Relaxed crystal structures

BaV3S6 (P-31m), relaxed in r2SCAN:
{"group": "P-31m", "cell": {"a": 5.971, "c": 7.551}, "sites": [["Ba", "1a", 0, 0, 0], ["V", "1b", 0, 0, 0.5], ["V", "2d", "1/3", "2/3", 0.5], ["S", "6k", 0.3378, 0, 0.3185]]}

BaV3S6 (P-1), relaxed in r2SCAN:
{"group": "P-1", "cell": {"a": 5.849, "b": 6.051, "c": 7.64, "alpha": 98.7, "beta": 93.61, "gamma": 118.6}, "sites": [["Ba", "1a", 0, 0, 0], ["V", "1h", 0.5, 0.5, 0.5], ["V", "2i", 0.1955, 0.8327, 0.503], ["S", "2i", 0.1219, 0.4491, 0.316], ["S", "2i", 0.207, 0.2187, 0.6691], ["S", "2i", 0.4535, 0.1075, 0.3051]]}

BaCo4S4 (Cmmm), relaxed in r2SCAN:
{"group": "Cmmm", "cell": {"a": 5.121, "b": 13.768, "c": 5.128}, "sites": [["Ba", "2a", 0, 0, 0], ["Co", "8m", 0.25, 0.25, 0.251], ["S", "4i", 0, 0.3551, 0], ["S", "4j", 0, 0.1446, 0.5]]}

BaCo2S2 (I4/mmm), relaxed in r2SCAN:
{"group": "I4/mmm", "cell": {"a": 3.784, "c": 12.726}, "sites": [["Ba", "2a", 0, 0, 0], ["Co", "4d", 0, 0.5, 0.25], ["S", "4e", 0, 0, 0.3545]]}

BaNi4S4 (Cmmm), relaxed in r2SCAN:
{"group": "Cmmm", "cell": {"a": 5.167, "b": 13.212, "c": 5.171}, "sites": [["Ba", "2a", 0, 0, 0], ["Ni", "8m", 0.25, 0.25, 0.2518], ["S", "4i", 0, 0.3509, 0], ["S", "4j", 0, 0.1473, 0.5]]}

BaNi2S3 (Cmcm), relaxed in r2SCAN:
{"group": "Cmcm", "cell": {"a": 8.547, "b": 10.7, "c": 5.354}, "sites": [["Ba", "4c", 0.5, 0.1788, 0.25], ["Ni", "8e", 0.3422, 0.5, 0], ["S", "4c", 0.5, 0.5985, 0.25], ["S", "8g", 0.2088, 0.3765, 0.25]]}

BaVS3 (Cc), relaxed in r2SCAN:
{"group": "Cc", "cell": {"a": 6.882, "b": 11.819, "c": 5.922, "beta": 99.84}, "sites": [["Ba", "4a", 0, 0.1703, 0], ["V", "4a", 0.0161, 0.457, 0.6855], ["S", "4a", 0.0171, 0.2975, 0.5146], ["S", "4a", 0.2461, 0.4381, 0.0302], ["S", "4a", 0.2834, 0.0593, 0.4337]]}
